Relaxed structures from a DFT study of these cases:
- a 2-atom In cluster on hydroxylated α-Al2O3(0001), with 15.3 bridging OH per nm²
- a single In adatom on hydroxylated α-Al2O3(0001), with 15.3 bridging OH per nm²
- a 3-atom In cluster on hydroxylated α-Al2O3(0001), with 15.3 bridging OH per nm²
- a 4-atom In cluster on hydroxylated α-Al2O3(0001), with 15.3 bridging OH per nm²
- a 5-atom In cluster on hydroxylated α-Al2O3(0001), with 15.3 bridging OH per nm²
- a 6-atom In cluster on hydroxylated α-Al2O3(0001), with 15.3 bridging OH per nm²

They can include metastable forms and reference structures, such as a clean host or a free molecule. Learned potentials proposed many of the starting structures, and made any amorphous part.

A slab (Al49H21In3O84, net moment 1 μB), relaxed in r2SCAN+rVV10 with the first 35 atoms held:
157
Lattice="12.5758 0 0 -6.2879 10.891 0 0 0 26" pbc="T T F"
Al 0.001 0 2
Al 8.085 1.556 2
Al 3.594 3.112 2
Al -0.897 4.668 2
Al 7.187 6.224 2
Al 2.696 7.78 2
Al -1.796 9.336 2
O 11.002 0.59 2.137
O 1.299 1.069 2.137
O 3.871 1.453 2.137
O 6.511 2.146 2.137
O 9.383 2.625 2.137
O -0.621 3.009 2.137
O 2.019 3.702 2.137
O 4.892 4.181 2.137
O 7.464 4.565 2.137
O -2.472 5.258 2.137
O 0.401 5.737 2.137
O 2.972 6.121 2.137
O 5.612 6.814 2.137
O -4.091 7.293 2.137
O -1.519 7.677 2.137
O 1.121 8.369 2.137
O 3.994 8.848 2.137
O 6.565 9.233 2.137
O -3.37 9.925 2.137
O -0.498 10.404 2.137
O 2.074 10.788 2.137
Al 5.39 1.038 3.002
Al 0.899 2.594 3.002
Al 8.984 4.149 3.002
Al 4.492 5.705 3.002
Al 0.001 7.261 3.002
Al -4.49 8.817 3.002
Al 3.594 10.373 3.002
Al 2.694 0.52 3.28
Al 10.78 2.075 3.282
Al 6.289 3.632 3.282
Al 1.797 5.186 3.282
Al -2.695 6.741 3.281
Al 5.391 8.298 3.282
Al 0.9 9.855 3.279
O 4.273 0.068 4.276
O 6.789 0.56 4.276
O 9.596 0.931 4.279
O -0.216 1.621 4.28
O 2.298 2.115 4.279
O 5.103 2.488 4.28
O 7.869 3.178 4.279
O 10.382 3.67 4.278
O 0.615 4.044 4.279
O 3.377 4.733 4.281
O 5.891 5.227 4.279
O 8.699 5.601 4.278
O -1.113 6.288 4.28
O 1.399 6.784 4.279
O 4.209 7.156 4.28
O 6.971 7.845 4.281
O -3.092 8.34 4.277
O -0.281 8.712 4.277
O 2.479 9.399 4.281
O 4.992 9.893 4.279
O -4.775 10.267 4.28
Al 2.699 7.777 5.148
Al -1.794 9.337 5.135
Al 8.086 1.556 5.152
Al 3.592 3.113 5.155
Al -0.897 4.665 5.153
Al 7.188 6.222 5.155
Al -6.287 10.89 5.154
Al 5.387 1.046 5.606
Al 0.895 2.594 5.613
Al 8.98 4.148 5.614
Al 4.492 5.704 5.615
Al 0.001 7.257 5.608
Al -4.496 8.817 5.614
Al 3.594 10.373 5.611
O -0.69 10.299 6.447
O 8.36 0.114 6.467
O 11.186 0.477 6.465
O 1.11 0.962 6.464
O 3.87 1.668 6.474
O 6.697 2.038 6.46
O 9.198 2.515 6.467
O -0.623 3.232 6.465
O 2.204 3.587 6.467
O 4.706 4.072 6.467
O 7.464 4.789 6.466
O -2.288 5.144 6.466
O 0.216 5.63 6.466
O 2.968 6.342 6.462
O 5.798 6.701 6.469
O 8.3 7.187 6.465
O -1.522 7.897 6.454
O 1.307 8.26 6.474
O 3.805 8.742 6.473
O 6.565 9.456 6.469
O -3.186 9.819 6.473
Al 2.682 0.521 7.392
Al 10.782 2.071 7.395
Al 6.292 3.63 7.394
Al 1.797 5.178 7.397
Al -2.697 6.737 7.388
Al 5.397 8.295 7.402
Al 0.891 9.859 7.368
Al 12.554 0.017 7.727
Al 8.068 1.579 7.726
Al 3.574 3.131 7.729
Al -0.921 4.681 7.724
Al 7.168 6.243 7.73
Al 2.685 7.779 7.712
Al -1.809 9.332 7.686
O 6.914 0.451 8.56
H 4.861 0.617 8.571
O 9.604 1.091 8.564
O -0.425 1.54 8.624
O 2.446 1.994 8.596
O 5.114 2.652 8.573
O 7.661 3.095 8.628
O -2.052 3.557 8.605
O 0.618 4.219 8.575
O 3.166 4.651 8.623
O 6.039 5.11 8.607
O 8.714 5.777 8.573
O -1.309 6.222 8.609
O 1.543 6.679 8.604
H -0.539 6.816 8.59
O 4.217 7.32 8.567
O 6.762 7.764 8.627
O -2.945 8.238 8.594
O -0.266 8.898 8.556
O 2.298 9.324 8.644
O 5.129 9.782 8.598
H 3.055 9.945 8.609
O -4.763 10.448 8.583
O -2.166 10.869 8.636
H 0.323 2.159 8.655
H 8.415 3.707 8.662
H 3.914 5.27 8.661
H 7.51 8.383 8.671
H -0.188 9.317 9.437
H 7.077 0.26 9.492
H 9.773 1.29 9.485
H 2.718 1.776 9.494
H 5.263 2.907 9.484
H -1.699 3.291 9.457
H 0.773 4.463 9.489
H 6.404 4.843 9.453
H 8.883 6.011 9.486
H 1.862 6.412 9.473
H 4.384 7.513 9.491
H -2.626 7.962 9.462
H 5.434 9.533 9.474
H -4.654 10.728 9.497
In 2.059 9.197 11.118
In -2.106 10.509 11.132
In -0.532 7.789 11.392

A slab (Al49H21In3O84, net moment 1 μB), relaxed in r2SCAN+rVV10 with the first 35 atoms held:
157
Lattice="12.5758 0 0 -6.2879 10.891 0 0 0 26" pbc="T T F"
Al 0.001 0 2
Al 8.085 1.556 2
Al 3.594 3.112 2
Al -0.897 4.668 2
Al 7.187 6.224 2
Al 2.696 7.78 2
Al -1.796 9.336 2
O 11.002 0.59 2.137
O 1.299 1.069 2.137
O 3.871 1.453 2.137
O 6.511 2.146 2.137
O 9.383 2.625 2.137
O -0.621 3.009 2.137
O 2.019 3.702 2.137
O 4.892 4.181 2.137
O 7.464 4.565 2.137
O -2.472 5.258 2.137
O 0.401 5.737 2.137
O 2.972 6.121 2.137
O 5.612 6.814 2.137
O -4.091 7.293 2.137
O -1.519 7.677 2.137
O 1.121 8.369 2.137
O 3.994 8.848 2.137
O 6.565 9.233 2.137
O -3.37 9.925 2.137
O -0.498 10.404 2.137
O 2.074 10.788 2.137
Al 5.39 1.038 3.002
Al 0.899 2.594 3.002
Al 8.984 4.149 3.002
Al 4.492 5.705 3.002
Al 0.001 7.261 3.002
Al -4.49 8.817 3.002
Al 3.594 10.373 3.002
Al 2.696 0.521 3.278
Al 10.78 2.076 3.279
Al 6.289 3.631 3.279
Al 1.797 5.188 3.281
Al -2.694 6.741 3.279
Al 5.389 8.297 3.28
Al 0.9 9.853 3.28
O 4.274 0.066 4.279
O 6.79 0.558 4.276
O 9.602 0.93 4.279
O -0.215 1.623 4.279
O 2.296 2.115 4.276
O 5.108 2.488 4.274
O 7.87 3.175 4.279
O 10.382 3.671 4.278
O 0.611 4.045 4.279
O 3.378 4.736 4.277
O 5.89 5.227 4.277
O 8.698 5.601 4.279
O -1.116 6.292 4.283
O 1.396 6.783 4.279
O 4.208 7.156 4.28
O 6.971 7.845 4.281
O -3.095 8.339 4.282
O -0.285 8.711 4.279
O 2.481 9.4 4.281
O 4.995 9.893 4.282
O -4.775 10.266 4.28
Al 0.003 0.003 5.143
Al 3.596 3.115 5.149
Al -1.794 9.336 5.145
Al 8.09 1.551 5.15
Al -0.9 4.668 5.157
Al 7.184 6.219 5.151
Al 2.695 7.777 5.156
Al 5.394 1.041 5.605
Al 0.897 2.603 5.609
Al 8.98 4.146 5.61
Al 4.485 5.706 5.614
Al -0.004 7.262 5.615
Al -4.493 8.812 5.605
Al 3.596 10.368 5.616
O 3.875 1.689 6.447
O 8.366 0.117 6.462
O 11.2 0.478 6.473
O 1.115 0.961 6.463
O 6.701 2.025 6.462
O 9.2 2.513 6.459
O -0.624 3.227 6.47
O 2.205 3.601 6.454
O 4.709 4.074 6.461
O 7.458 4.778 6.46
O -2.291 5.148 6.462
O 0.205 5.632 6.469
O 2.966 6.346 6.463
O 5.794 6.697 6.471
O 8.289 7.185 6.473
O -1.533 7.908 6.47
O 1.302 8.259 6.467
O 3.811 8.741 6.472
O 6.57 9.438 6.477
O -3.196 9.825 6.474
O -0.679 10.298 6.456
Al 2.722 0.567 7.377
Al 10.778 2.075 7.389
Al 6.288 3.604 7.394
Al 1.793 5.189 7.398
Al -2.707 6.741 7.382
Al 5.385 8.282 7.414
Al 0.907 9.852 7.396
Al 8.075 1.565 7.721
Al 3.577 3.153 7.722
Al -0.925 4.699 7.735
Al 7.147 6.196 7.718
Al 2.668 7.797 7.731
Al -1.796 9.373 7.705
Al 6.292 10.875 7.699
O 2.418 2.028 8.548
H -4.33 9.592 8.525
O 4.076 -0.001 8.6
O 6.943 0.44 8.604
O 9.625 1.104 8.57
O -0.348 1.532 8.627
H 0.403 2.159 8.56
O 5.106 2.634 8.558
O 7.667 3.083 8.619
O -2.052 3.554 8.587
H 8.421 3.696 8.639
O 0.615 4.219 8.562
O 3.164 4.661 8.624
O 6.023 5.07 8.596
O 8.703 5.781 8.561
O -1.352 6.234 8.62
O 1.529 6.672 8.599
O 4.201 7.323 8.576
O -3.012 8.289 8.598
O -0.288 8.88 8.573
O 2.268 9.319 8.627
O 5.17 9.777 8.605
O -4.725 10.476 8.622
H 4.814 0.629 8.669
H 3.909 5.285 8.663
H -0.595 6.843 8.663
O 6.705 7.667 8.674
H 3.018 9.936 8.665
H 7.511 8.133 8.903
H 7.304 0.177 9.454
H 9.739 1.352 9.494
H 2.596 1.828 9.476
H 5.26 2.848 9.478
H -1.813 3.353 9.501
H 0.798 4.354 9.493
H 6.366 4.819 9.456
H 8.9 5.926 9.486
H 1.865 6.402 9.457
H 4.382 7.549 9.489
H -2.692 8.052 9.474
H -0.128 9.131 9.483
H 5.441 9.586 9.512
In -4.397 10.56 11.033
In -0.502 1.482 11.093
In 0.802 0.564 13.49

A slab (Al49H21In3O84, net moment 1 μB), relaxed in PBEsol with the first 35 atoms held:
157
Lattice="12.5758 0 0 -6.2879 10.891 0 0 0 26" pbc="T T F"
Al 0.001 0 2
Al 8.085 1.556 2
Al 3.594 3.112 2
Al -0.897 4.668 2
Al 7.187 6.224 2
Al 2.696 7.78 2
Al -1.796 9.336 2
O 11.002 0.59 2.137
O 1.299 1.069 2.137
O 3.871 1.453 2.137
O 6.511 2.146 2.137
O 9.383 2.625 2.137
O -0.621 3.009 2.137
O 2.019 3.702 2.137
O 4.892 4.181 2.137
O 7.464 4.565 2.137
O -2.472 5.258 2.137
O 0.401 5.737 2.137
O 2.972 6.121 2.137
O 5.612 6.814 2.137
O -4.091 7.293 2.137
O -1.519 7.677 2.137
O 1.121 8.369 2.137
O 3.994 8.848 2.137
O 6.565 9.233 2.137
O -3.37 9.925 2.137
O -0.498 10.404 2.137
O 2.074 10.788 2.137
Al 5.39 1.038 3.002
Al 0.899 2.594 3.002
Al 8.984 4.149 3.002
Al 4.492 5.705 3.002
Al 0.001 7.261 3.002
Al -4.49 8.817 3.002
Al 3.594 10.373 3.002
Al 2.695 0.518 3.293
Al 10.779 2.072 3.292
Al 6.291 3.632 3.293
Al 1.797 5.188 3.291
Al -2.695 6.744 3.293
Al 5.392 8.299 3.294
Al 0.898 9.856 3.292
O 4.272 0.07 4.29
O 6.784 0.559 4.285
O 9.601 0.931 4.285
O -0.215 1.621 4.291
O 2.294 2.115 4.288
O 5.106 2.49 4.285
O 7.868 3.18 4.288
O 10.381 3.665 4.286
O 0.614 4.044 4.291
O 3.375 4.738 4.289
O 5.891 5.228 4.287
O 8.704 5.601 4.287
O -1.113 6.289 4.291
O 1.396 6.778 4.291
O 4.208 7.154 4.289
O 6.973 7.848 4.292
O -3.09 8.34 4.291
O -0.282 8.711 4.288
O 2.476 9.401 4.287
O 4.992 9.889 4.286
O -4.769 10.271 4.294
Al 8.085 1.554 5.167
Al 3.594 3.114 5.152
Al -0.905 4.664 5.158
Al 7.193 6.225 5.17
Al 2.694 7.782 5.162
Al -1.793 9.339 5.165
Al 6.288 10.884 5.169
Al 5.39 1.043 5.623
Al 0.893 2.59 5.618
Al 8.976 4.146 5.623
Al 4.498 5.715 5.62
Al -0.002 7.261 5.621
Al -4.485 8.818 5.635
Al 3.587 10.37 5.624
O 8.354 0.127 6.467
O 11.19 0.465 6.483
O 1.109 0.974 6.498
O 3.864 1.678 6.483
O 6.694 2.046 6.478
O 9.194 2.514 6.476
O -0.628 3.211 6.491
O 2.206 3.604 6.481
O 4.717 4.08 6.474
O 7.468 4.798 6.481
O -2.285 5.136 6.481
O 0.208 5.618 6.493
O 2.962 6.347 6.485
O 5.803 6.706 6.485
O 8.313 7.188 6.491
O -1.517 7.886 6.485
O 1.3 8.261 6.486
O 3.813 8.735 6.476
O 6.573 9.458 6.489
O -3.18 9.816 6.507
O -0.689 10.299 6.476
Al 2.687 0.528 7.426
Al 10.748 2.035 7.41
Al 6.313 3.643 7.432
Al 1.791 5.199 7.381
Al -2.677 6.729 7.426
Al 5.397 8.292 7.424
Al 0.904 9.883 7.419
Al 3.64 3.144 7.718
Al -0.935 4.626 7.736
Al 2.677 7.82 7.742
Al -1.785 9.334 7.745
Al 12.561 0.005 7.761
Al 8.047 1.588 7.761
Al 7.179 6.251 7.759
O 4.115 0.031 8.643
O 6.889 0.477 8.601
H 4.895 0.65 8.589
O 9.574 1.051 8.576
O 2.465 2.079 8.649
H 1.653 2.639 8.552
O 5.139 2.656 8.582
O 7.682 3.125 8.649
O 10.495 3.523 8.62
O 0.65 4.137 8.611
O 3.202 4.707 8.619
O 6.025 5.128 8.623
H 3.947 5.368 8.573
O 8.725 5.762 8.604
O 1.457 6.711 8.634
O 4.202 7.288 8.584
O 2.283 9.342 8.63
O 5.132 9.759 8.632
O -4.752 10.479 8.63
O -0.52 1.484 8.689
H 8.448 3.746 8.664
O -1.305 6.137 8.676
H -0.441 6.604 8.681
O 6.772 7.773 8.661
O -2.903 8.215 8.658
H 7.524 8.409 8.703
O -0.251 9.007 8.658
H 3.039 9.976 8.663
H 0.09 2.203 8.925
H 0.175 8.166 8.907
H 7.144 0.113 9.466
H 9.79 1.247 9.497
H 5.196 2.792 9.549
H -1.796 3.29 9.517
H 0.775 4.419 9.545
H 6.336 4.825 9.492
H 8.87 6.044 9.518
H 1.78 6.47 9.538
H 4.345 7.472 9.526
H -2.495 7.954 9.504
H 5.509 9.477 9.482
H -4.645 10.816 9.549
In 2.51 2.021 11.147
In -2.086 10.574 11.1
In 3.143 4.809 11.163

A slab (Al49H21In3O84, net moment 1 μB), relaxed in rev-vdW-DF2 with the first 35 atoms held:
157
Lattice="12.5758 0 0 -6.2879 10.891 0 0 0 26" pbc="T T F"
Al 0.001 0 2
Al 8.085 1.556 2
Al 3.594 3.112 2
Al -0.897 4.668 2
Al 7.187 6.224 2
Al 2.696 7.78 2
Al -1.796 9.336 2
O 11.002 0.59 2.137
O 1.299 1.069 2.137
O 3.871 1.453 2.137
O 6.511 2.146 2.137
O 9.383 2.625 2.137
O -0.621 3.009 2.137
O 2.019 3.702 2.137
O 4.892 4.181 2.137
O 7.464 4.565 2.137
O -2.472 5.258 2.137
O 0.401 5.737 2.137
O 2.972 6.121 2.137
O 5.612 6.814 2.137
O -4.091 7.293 2.137
O -1.519 7.677 2.137
O 1.121 8.369 2.137
O 3.994 8.848 2.137
O 6.565 9.233 2.137
O -3.37 9.925 2.137
O -0.498 10.404 2.137
O 2.074 10.788 2.137
Al 5.39 1.038 3.002
Al 0.899 2.594 3.002
Al 8.984 4.149 3.002
Al 4.492 5.705 3.002
Al 0.001 7.261 3.002
Al -4.49 8.817 3.002
Al 3.594 10.373 3.002
Al 2.695 0.518 3.301
Al 10.779 2.073 3.3
Al 6.29 3.632 3.301
Al 1.797 5.188 3.299
Al -2.695 6.743 3.301
Al 5.392 8.299 3.302
Al 0.898 9.855 3.3
O 4.271 0.069 4.3
O 6.786 0.558 4.294
O 9.6 0.933 4.296
O -0.216 1.621 4.303
O 2.296 2.115 4.299
O 5.105 2.492 4.296
O 7.868 3.179 4.298
O 10.384 3.666 4.296
O 0.614 4.045 4.302
O 3.374 4.737 4.3
O 5.892 5.228 4.297
O 8.704 5.602 4.297
O -1.114 6.289 4.301
O 1.398 6.778 4.302
O 4.208 7.156 4.299
O 6.972 7.847 4.302
O -3.089 8.339 4.301
O -0.282 8.712 4.299
O 2.475 9.4 4.298
O 4.993 9.89 4.297
O -4.77 10.272 4.304
Al 8.085 1.553 5.181
Al 3.594 3.113 5.169
Al -0.904 4.665 5.173
Al 7.193 6.225 5.184
Al 2.695 7.782 5.176
Al -1.794 9.339 5.18
Al 6.288 10.885 5.183
Al 5.391 1.042 5.639
Al 0.894 2.59 5.636
Al 8.977 4.146 5.639
Al 4.498 5.714 5.636
Al -0.001 7.262 5.638
Al -4.486 8.818 5.65
Al 3.588 10.371 5.641
O 8.354 0.125 6.489
O 11.189 0.469 6.505
O 1.111 0.974 6.521
O 3.866 1.676 6.505
O 6.694 2.047 6.497
O 9.196 2.515 6.497
O -0.626 3.211 6.516
O 2.203 3.603 6.505
O 4.717 4.081 6.496
O 7.467 4.795 6.502
O -2.285 5.138 6.501
O 0.212 5.62 6.516
O 2.964 6.345 6.507
O 5.801 6.708 6.506
O 8.313 7.188 6.511
O -1.517 7.884 6.508
O 1.298 8.262 6.511
O 3.814 8.737 6.497
O 6.571 9.456 6.509
O -3.181 9.816 6.525
O -0.687 10.299 6.499
Al 10.749 2.038 7.439
Al 1.795 5.197 7.41
Al -2.681 6.729 7.448
Al 5.397 8.293 7.449
Al 0.904 9.884 7.446
Al 2.69 0.526 7.454
Al 6.311 3.642 7.454
Al 3.636 3.141 7.749
Al 12.562 0.006 7.786
Al 8.048 1.59 7.786
Al -0.933 4.63 7.761
Al 7.177 6.251 7.785
Al 2.68 7.82 7.768
Al -1.789 9.335 7.771
O 6.893 0.48 8.633
H 4.885 0.643 8.63
O 9.572 1.058 8.611
H 1.652 2.605 8.604
O 5.139 2.656 8.61
O 10.495 3.53 8.648
O 0.645 4.147 8.649
H 3.95 5.349 8.614
O 8.721 5.761 8.634
O 4.203 7.295 8.619
O 4.112 0.023 8.675
O -0.517 1.481 8.724
O 2.473 2.067 8.686
O 7.68 3.124 8.68
H 8.441 3.744 8.704
O 3.201 4.699 8.657
O 6.022 5.129 8.652
O -1.309 6.139 8.707
H -0.458 6.618 8.725
O 1.468 6.71 8.666
O 6.772 7.771 8.692
O -2.913 8.218 8.682
H 7.522 8.404 8.746
O -0.259 9.012 8.696
O 2.283 9.338 8.666
O 5.129 9.765 8.66
H 3.037 9.968 8.711
O -4.753 10.471 8.654
H 0.08 2.197 8.988
H 0.161 8.184 8.982
H 7.138 0.142 9.509
H 9.777 1.245 9.537
H 6.318 4.848 9.534
H -2.544 7.96 9.544
H 5.472 9.508 9.531
H 5.227 2.785 9.574
H -1.833 3.323 9.562
H 0.753 4.445 9.577
H 8.867 6.017 9.556
H 1.788 6.485 9.569
H 4.351 7.491 9.557
H -4.644 10.775 9.581
In -2.006 10.521 11.198
In 2.53 1.991 11.252
In 3.256 4.83 11.3

A slab (Al49H21In3O84, net moment 1 μB), relaxed in PBEsol with the first 35 atoms held:
157
Lattice="12.5758 0 0 -6.2879 10.891 0 0 0 26" pbc="T T F"
Al 0.001 0 2
Al 8.085 1.556 2
Al 3.594 3.112 2
Al -0.897 4.668 2
Al 7.187 6.224 2
Al 2.696 7.78 2
Al -1.796 9.336 2
O 11.002 0.59 2.137
O 1.299 1.069 2.137
O 3.871 1.453 2.137
O 6.511 2.146 2.137
O 9.383 2.625 2.137
O -0.621 3.009 2.137
O 2.019 3.702 2.137
O 4.892 4.181 2.137
O 7.464 4.565 2.137
O -2.472 5.258 2.137
O 0.401 5.737 2.137
O 2.972 6.121 2.137
O 5.612 6.814 2.137
O -4.091 7.293 2.137
O -1.519 7.677 2.137
O 1.121 8.369 2.137
O 3.994 8.848 2.137
O 6.565 9.233 2.137
O -3.37 9.925 2.137
O -0.498 10.404 2.137
O 2.074 10.788 2.137
Al 5.39 1.038 3.002
Al 0.899 2.594 3.002
Al 8.984 4.149 3.002
Al 4.492 5.705 3.002
Al 0.001 7.261 3.002
Al -4.49 8.817 3.002
Al 3.594 10.373 3.002
Al 2.695 0.521 3.291
Al 10.78 2.076 3.292
Al 6.289 3.631 3.292
Al 1.797 5.188 3.294
Al -2.694 6.741 3.292
Al 5.389 8.297 3.294
Al 0.9 9.853 3.293
O 4.273 0.067 4.289
O 6.789 0.556 4.285
O 9.605 0.929 4.289
O -0.217 1.625 4.289
O 2.295 2.114 4.286
O 5.11 2.489 4.284
O 7.869 3.176 4.288
O 10.381 3.67 4.287
O 0.613 4.046 4.288
O 3.377 4.737 4.287
O 5.888 5.225 4.286
O 8.7 5.601 4.289
O -1.118 6.294 4.293
O 1.396 6.781 4.289
O 4.21 7.156 4.29
O 6.969 7.846 4.291
O -3.096 8.337 4.292
O -0.283 8.711 4.289
O 2.48 9.401 4.292
O 4.995 9.891 4.292
O -4.773 10.266 4.289
Al 0.004 0.003 5.157
Al 8.091 1.55 5.164
Al 3.595 3.115 5.163
Al -0.9 4.668 5.171
Al 7.184 6.219 5.164
Al 2.696 7.777 5.171
Al -1.794 9.337 5.157
Al 5.393 1.041 5.617
Al 0.896 2.602 5.623
Al 8.98 4.145 5.622
Al 4.484 5.705 5.627
Al -0.005 7.262 5.628
Al -4.494 8.812 5.618
Al 3.598 10.367 5.63
O 8.367 0.117 6.481
O 11.201 0.476 6.494
O 1.115 0.96 6.481
O 3.875 1.69 6.467
O 6.701 2.023 6.482
O 9.201 2.512 6.479
O -0.625 3.229 6.489
O 2.205 3.601 6.475
O 4.709 4.073 6.481
O 7.457 4.777 6.477
O -2.292 5.147 6.483
O 0.204 5.632 6.49
O 2.965 6.347 6.482
O 5.793 6.694 6.493
O 8.287 7.184 6.493
O -1.534 7.91 6.489
O 1.301 8.258 6.489
O 3.812 8.74 6.493
O 6.568 9.435 6.494
O -3.197 9.825 6.495
O -0.677 10.298 6.473
Al 2.721 0.57 7.402
Al 10.778 2.075 7.411
Al 6.288 3.602 7.413
Al 1.791 5.189 7.419
Al -2.708 6.742 7.402
Al 5.387 8.28 7.439
Al 0.907 9.852 7.415
Al 7.144 6.192 7.745
Al -1.797 9.378 7.731
Al 6.293 10.872 7.726
Al 8.075 1.564 7.751
Al 3.577 3.155 7.752
Al -0.929 4.702 7.766
Al 2.667 7.798 7.76
O 4.081 0.008 8.634
O 6.939 0.434 8.641
O 9.629 1.087 8.599
O 2.403 2.032 8.577
H 0.426 2.172 8.587
O 5.109 2.613 8.585
O 10.512 3.551 8.621
O 0.616 4.204 8.59
O 6.015 5.061 8.632
O 8.707 5.765 8.587
O 1.521 6.67 8.635
O 4.204 7.305 8.607
O -3.031 8.294 8.625
O -0.287 8.862 8.601
H -4.301 9.574 8.561
O 5.164 9.773 8.641
H 4.825 0.655 8.691
O -0.341 1.538 8.654
O 7.671 3.091 8.652
H 8.44 3.708 8.656
O 3.168 4.671 8.658
H 3.925 5.306 8.682
O -1.353 6.246 8.654
H -0.584 6.865 8.684
O 6.709 7.667 8.712
O 2.272 9.328 8.66
H 3.034 9.955 8.681
O -4.72 10.466 8.651
H 7.54 8.13 8.912
H 7.358 0.134 9.465
H 9.765 1.353 9.529
H 2.583 1.807 9.512
H 5.266 2.861 9.507
H -1.787 3.315 9.531
H 0.8 4.361 9.528
H 6.416 4.773 9.468
H 8.908 5.938 9.516
H 1.909 6.362 9.47
H 4.39 7.566 9.52
H -2.68 8.036 9.496
H -0.125 9.153 9.51
H 5.48 9.578 9.546
In -0.538 1.474 11.107
In -4.409 10.596 11.055
In 0.77 0.561 13.502

A slab (Al49H21In3O84, net moment 1 μB), relaxed in rev-vdW-DF2 with the first 35 atoms held:
157
Lattice="12.5758 0 0 -6.2879 10.891 0 0 0 26" pbc="T T F"
Al 0.001 0 2
Al 8.085 1.556 2
Al 3.594 3.112 2
Al -0.897 4.668 2
Al 7.187 6.224 2
Al 2.696 7.78 2
Al -1.796 9.336 2
O 11.002 0.59 2.137
O 1.299 1.069 2.137
O 3.871 1.453 2.137
O 6.511 2.146 2.137
O 9.383 2.625 2.137
O -0.621 3.009 2.137
O 2.019 3.702 2.137
O 4.892 4.181 2.137
O 7.464 4.565 2.137
O -2.472 5.258 2.137
O 0.401 5.737 2.137
O 2.972 6.121 2.137
O 5.612 6.814 2.137
O -4.091 7.293 2.137
O -1.519 7.677 2.137
O 1.121 8.369 2.137
O 3.994 8.848 2.137
O 6.565 9.233 2.137
O -3.37 9.925 2.137
O -0.498 10.404 2.137
O 2.074 10.788 2.137
Al 5.39 1.038 3.002
Al 0.899 2.594 3.002
Al 8.984 4.149 3.002
Al 4.492 5.705 3.002
Al 0.001 7.261 3.002
Al -4.49 8.817 3.002
Al 3.594 10.373 3.002
Al 2.695 0.521 3.3
Al 10.78 2.076 3.3
Al 6.289 3.631 3.3
Al 1.797 5.188 3.302
Al -2.694 6.741 3.301
Al 5.389 8.297 3.302
Al 0.9 9.854 3.301
O 4.272 0.067 4.299
O 6.791 0.556 4.295
O 9.604 0.931 4.299
O -0.218 1.624 4.299
O 2.296 2.113 4.296
O 5.109 2.49 4.294
O 7.868 3.176 4.299
O 10.382 3.669 4.297
O 0.613 4.047 4.299
O 3.376 4.736 4.297
O 5.89 5.224 4.296
O 8.699 5.602 4.299
O -1.119 6.292 4.303
O 1.397 6.781 4.299
O 4.21 7.158 4.3
O 6.969 7.845 4.302
O -3.094 8.337 4.302
O -0.284 8.713 4.299
O 2.48 9.4 4.301
O 4.997 9.89 4.302
O -4.774 10.267 4.3
Al 0.003 0.003 5.172
Al 8.091 1.551 5.178
Al 3.595 3.114 5.177
Al -0.9 4.668 5.185
Al 7.184 6.219 5.178
Al 2.696 7.777 5.185
Al -1.795 9.337 5.172
Al 5.393 1.041 5.634
Al 0.896 2.602 5.64
Al 8.98 4.145 5.639
Al 4.484 5.705 5.644
Al -0.005 7.262 5.644
Al -4.494 8.812 5.636
Al 3.597 10.368 5.646
O 8.365 0.115 6.502
O 11.2 0.477 6.513
O 1.117 0.96 6.502
O 3.874 1.687 6.488
O 6.7 2.026 6.502
O 9.204 2.512 6.499
O -0.625 3.227 6.51
O 2.204 3.603 6.494
O 4.711 4.074 6.502
O 7.457 4.776 6.5
O -2.293 5.15 6.502
O 0.206 5.633 6.51
O 2.964 6.345 6.504
O 5.792 6.696 6.512
O 8.289 7.186 6.514
O -1.534 7.907 6.511
O 1.3 8.26 6.508
O 3.812 8.74 6.513
O 6.569 9.434 6.518
O -3.196 9.826 6.514
O -0.676 10.298 6.495
Al 2.72 0.567 7.429
Al 10.78 2.074 7.438
Al 6.289 3.603 7.441
Al 1.792 5.189 7.446
Al -2.707 6.741 7.429
Al 0.908 9.852 7.442
Al 5.385 8.281 7.463
Al 8.075 1.565 7.776
Al 3.577 3.155 7.777
Al -0.928 4.701 7.79
Al 7.145 6.195 7.771
Al 2.666 7.798 7.785
Al -1.796 9.377 7.756
Al 6.294 10.874 7.755
O 9.627 1.088 8.627
O 2.405 2.034 8.608
H 0.421 2.167 8.628
O 5.108 2.618 8.618
O 10.509 3.557 8.646
O 0.615 4.207 8.623
O 8.705 5.769 8.62
O 4.202 7.308 8.636
O -0.287 8.866 8.633
H -4.307 9.582 8.612
O 4.084 0.006 8.663
O 6.934 0.441 8.667
H 4.829 0.648 8.725
O -0.344 1.536 8.688
O 7.673 3.089 8.682
H 8.438 3.706 8.699
O 3.169 4.668 8.688
O 6.01 5.069 8.658
H 3.923 5.3 8.724
O -1.35 6.242 8.684
O 1.517 6.675 8.662
H -0.583 6.859 8.724
O 6.707 7.668 8.741
O -3.028 8.297 8.659
O 2.274 9.326 8.69
O 5.159 9.777 8.669
H 3.033 9.952 8.722
O -4.723 10.473 8.687
H 7.528 8.138 8.955
H 7.309 0.17 9.52
H 2.584 1.831 9.547
H 5.263 2.844 9.546
H 6.368 4.811 9.522
H 1.867 6.396 9.523
H -2.698 8.056 9.543
H -0.127 9.131 9.55
H 9.753 1.332 9.564
H -1.82 3.347 9.568
H 0.795 4.36 9.562
H 8.902 5.93 9.553
H 4.385 7.549 9.556
H 5.446 9.584 9.581
In -4.34 10.589 11.147
In -0.542 1.502 11.206
In 0.841 0.617 13.645
